Relaxed crystal structures

GeSb4Te4 (P-3m1), relaxed in r2SCAN+rVV10:
{"group": "P-3m1", "cell": {"a": 4.278, "c": 17.508}, "sites": [["Ge", "1a", 0, 0, 0], ["Sb", "2d", "1/3", "2/3", 0.2088], ["Sb", "2d", "1/3", "2/3", 0.5439], ["Te", "2c", 0, 0, 0.306], ["Te", "2d", "1/3", "2/3", 0.9049]]}

Sr7Ge2Te3 (C2/m), relaxed in r2SCAN+rVV10:
{"group": "C2/m", "cell": {"a": 15.642, "b": 4.585, "c": 13.332, "beta": 107.49}, "sites": [["Te", "2a", 0, 0, 0], ["Te", "4i", 0.1152, 0, 0.4195], ["Ge", "4i", 0.2999, 0, 0.1973], ["Sr", "2d", 0, 0.5, 0.5], ["Sr", "4i", 0.2566, 0, 0.658], ["Sr", "4i", 0.0628, 0, 0.788], ["Sr", "4i", 0.3339, 0, 0.9507]]}

Sr3MgGeTe2 (P4/nmm), relaxed in r2SCAN+rVV10:
{"group": "P4/nmm", "origin": 2, "cell": {"a": 4.65, "c": 21.071}, "sites": [["Mg", "2a", 0.75, 0.25, 0], ["Ge", "2c", 0.25, 0.25, 0.0787], ["Sr", "2c", 0.25, 0.25, 0.2558], ["Te", "2c", 0.25, 0.25, 0.4179], ["Sr", "2c", 0.25, 0.25, 0.5764], ["Te", "2c", 0.25, 0.25, 0.733], ["Sr", "2c", 0.25, 0.25, 0.8846]]}

Li2CaMg2GeTe2 (R-3m), relaxed in r2SCAN+rVV10:
{"group": "R-3m", "cell": {"a": 4.495, "c": 33.549}, "sites": [["Ge", "3a", 0, 0, 0], ["Ca", "3b", 0, 0, 0.5], ["Te", "6c", 0, 0, 0.221], ["Mg", "6c", 0, 0, 0.3081], ["Li", "6c", 0, 0, 0.0803]]}

Li32Te15 (Im-3m), no spin, relaxed in r2SCAN+rVV10:
{"group": "Im-3m", "cell": {"a": 12.908}, "sites": [["Te", "6b", 0, 0.5, 0.5], ["Te", "24h", 0, 0.2486, 0.2486], ["Li", "16f", 0.1213, 0.1213, 0.1213], ["Li", "48k", 0.1253, 0.1253, 0.3743]]}

Li2BaMg2GeTe2 (R-3m), relaxed in r2SCAN+rVV10:
{"group": "R-3m", "cell": {"a": 4.597, "c": 35.44}, "sites": [["Ge", "3a", 0, 0, 0], ["Ba", "3b", 0, 0, 0.5], ["Te", "6c", 0, 0, 0.2281], ["Mg", "6c", 0, 0, 0.3102], ["Li", "6c", 0, 0, 0.0762]]}

Sr4GeTe2 (I-42d), relaxed in r2SCAN:
{"group": "I-42d", "cell": {"a": 9.794, "c": 10.086}, "sites": [["Ge", "4a", 0, 0, 0], ["Te", "8d", 0.6101, 0.25, 0.125], ["Sr", "16e", 0.9356, 0.1895, 0.2941]]}

Sr4GeTe2 (Cc), relaxed in r2SCAN+rVV10:
{"group": "Cc", "cell": {"a": 9.786, "b": 13.976, "c": 8.463, "beta": 124.93}, "sites": [["Sr", "4a", 0, 0.0027, 0], ["Sr", "4a", 0.0245, 0.4363, 0.8362], ["Sr", "4a", 0.0882, 0.2487, 0.2126], ["Sr", "4a", 0.2997, 0.1649, 0.8373], ["Ge", "4a", 0.2879, 0.0681, 0.4719], ["Te", "4a", 0.2318, 0.3752, 0.6076], ["Te", "4a", 0.4109, 0.3128, 0.2095]]}

Sr4GeTe2 (Pbam), relaxed in r2SCAN+rVV10:
{"group": "Pbam", "cell": {"a": 8.216, "b": 13.258, "c": 4.903}, "sites": [["Ge", "2a", 0, 0, 0], ["Te", "4h", 0.0698, 0.3181, 0.5], ["Sr", "4h", 0.2223, 0.0459, 0.5], ["Sr", "4g", 0.348, 0.2924, 0]]}
